Relaxed structures: Cu2ZnSiS4

In Cu2ZnSiS4, a fraction x of the Cu atoms was replaced by Ag. Every composition used one cell of 16 atoms with 4 of these sites, and the atoms and the lattice relaxed.

Cu3AgZn2Si2S8 (C2), relaxed in HSE06:
{"group": "C2", "cell": {"a": 7.596, "b": 10.537, "c": 7.602, "beta": 90.05}, "sites": [["Ag", "2a", 0, 0, 0], ["Cu", "2b", 0, 0.5005, 0.5], ["Cu", "4c", 0.2432, 0.7501, 0.2548], ["S", "4c", 0.0135, 0.1386, 0.2645], ["S", "4c", 0.0208, 0.6317, 0.7475], ["S", "4c", 0.2375, 0.3587, 0.0175], ["S", "4c", 0.2493, 0.3708, 0.4827], ["Si", "4c", 0.247, 0.25, 0.2545], ["Zn", "2a", 0, 0.5017, 0], ["Zn", "2b", 0, 0.998, 0.5]]}

Cu3AgZn2Si2S8 (C2), relaxed in PBEsol:
{"group": "C2", "cell": {"a": 7.447, "b": 10.486, "c": 7.451, "beta": 90.05}, "sites": [["Ag", "2a", 0, 0.9999, 0], ["Cu", "2b", 0, 0.5005, 0.5], ["Cu", "4c", 0.2431, 0.7502, 0.2555], ["S", "4c", 0.0076, 0.138, 0.2631], ["S", "4c", 0.014, 0.6304, 0.7449], ["S", "4c", 0.2389, 0.3592, 0.0111], ["S", "4c", 0.2467, 0.3723, 0.489], ["Si", "4c", 0.2473, 0.25, 0.2546], ["Zn", "2a", 0, 0.5019, 0], ["Zn", "2b", 0, 0.9978, 0.5]]}

Cu3AgZn2Si2S8 (C2), relaxed in r2SCAN:
{"group": "C2", "cell": {"a": 7.519, "b": 10.526, "c": 7.527, "beta": 90.06}, "sites": [["Ag", "2a", 0, 0.0001, 0], ["Cu", "2b", 0, 0.5006, 0.5], ["Cu", "4c", 0.2428, 0.7502, 0.2552], ["S", "4c", 0.0103, 0.1387, 0.2649], ["S", "4c", 0.0174, 0.631, 0.7461], ["S", "4c", 0.2375, 0.3583, 0.0144], ["S", "4c", 0.2482, 0.3717, 0.4861], ["Si", "4c", 0.247, 0.25, 0.2549], ["Zn", "2a", 0, 0.5017, 0], ["Zn", "2b", 0, 0.9979, 0.5]]}

CuAgZnSiS4 (I-4), relaxed in HSE06:
{"group": "I-4", "cell": {"a": 5.57, "c": 10.113}, "sites": [["Ag", "2d", 0, 0.5, 0.75], ["Cu", "2b", 0, 0, 0.5], ["S", "8g", 0.217, 0.2804, 0.3755], ["Si", "2c", 0, 0.5, 0.25], ["Zn", "2a", 0, 0, 0]]}

CuAgZnSiS4 (I-4), relaxed in PBEsol:
{"group": "I-4", "cell": {"a": 5.454, "c": 10.101}, "sites": [["Ag", "2c", 0, 0.5, 0.25], ["Cu", "2a", 0, 0, 0], ["S", "8g", 0.2191, 0.2726, 0.877], ["Si", "2d", 0, 0.5, 0.75], ["Zn", "2b", 0, 0, 0.5]]}

CuAgZnSiS4 (I-4), relaxed in r2SCAN:
{"group": "I-4", "cell": {"a": 5.536, "c": 10.055}, "sites": [["Ag", "2d", 0, 0.5, 0.75], ["Cu", "2b", 0, 0, 0.5], ["S", "8g", 0.2168, 0.7223, 0.3768], ["Si", "2c", 0, 0.5, 0.25], ["Zn", "2a", 0, 0, 0]]}

CuAg3Zn2Si2S8 (C2), relaxed in PBEsol:
{"group": "C2", "cell": {"a": 7.809, "b": 10.199, "c": 7.813, "beta": 90.16}, "sites": [["Ag", "2a", 0, 0.9983, 0], ["Ag", "4c", 0.238, 0.7507, 0.2542], ["Cu", "2b", 0, 0.5012, 0.5], ["S", "4c", 0.0209, 0.1311, 0.2632], ["S", "4c", 0.0335, 0.6226, 0.7454], ["S", "4c", 0.2371, 0.3663, 0.0282], ["S", "4c", 0.2464, 0.3797, 0.473], ["Si", "4c", 0.2449, 0.2499, 0.2556], ["Zn", "2a", 0, 0.5029, 0], ["Zn", "2b", 0, 0.9972, 0.5]]}

CuAg3Zn2Si2S8 (C2), relaxed in r2SCAN:
{"group": "C2", "cell": {"a": 7.94, "b": 10.142, "c": 7.946, "beta": 90.18}, "sites": [["Ag", "2a", 0, 0.998, 0], ["Ag", "4c", 0.2379, 0.7508, 0.2537], ["Cu", "2b", 0, 0.5016, 0.5], ["S", "4c", 0.0244, 0.1313, 0.2654], ["S", "4c", 0.0377, 0.6229, 0.747], ["S", "4c", 0.2349, 0.3658, 0.0323], ["S", "4c", 0.248, 0.3796, 0.4693], ["Si", "4c", 0.2444, 0.2499, 0.2559], ["Zn", "2a", 0, 0.5029, 0], ["Zn", "2b", 0, 0.9971, 0.5]]}

Ag2ZnSiS4 (C2), relaxed in HSE06:
{"group": "C2", "cell": {"a": 8.091, "b": 10.303, "c": 5.721, "beta": 135.0}, "sites": [["Ag", "2a", 0, 0, 0], ["Ag", "2b", 0, 0.25, 0.5], ["S", "4c", 0.2013, 0.6317, 0.9325], ["S", "4c", 0.2313, 0.8683, 0.53], ["Si", "2b", 0, 0.75, 0.5], ["Zn", "2a", 0, 0.5, 0]]}

Ag2ZnSiS4 (C2), relaxed in PBEsol:
{"group": "C2", "cell": {"a": 7.918, "b": 10.286, "c": 5.599, "beta": 135.0}, "sites": [["Ag", "2a", 0, 0, 0], ["Ag", "2b", 0, 0.2499, 0.5], ["S", "4c", 0.2087, 0.6307, 0.4741], ["S", "4c", 0.2346, 0.8693, 0.9434], ["Si", "2b", 0, 0.75, 0.5], ["Zn", "2a", 0, 0.5, 0]]}

Ag2ZnSiS4 (started in C2), relaxed in r2SCAN:
{"group": "I-4", "cell": {"a": 5.706, "c": 10.209}, "sites": [["Ag", "2a", 0, 0, 0], ["Ag", "2d", 0, 0.5, 0.75], ["S", "8g", 0.2021, 0.2672, 0.3689], ["Si", "2c", 0, 0.5, 0.25], ["Zn", "2b", 0, 0, 0.5]]}
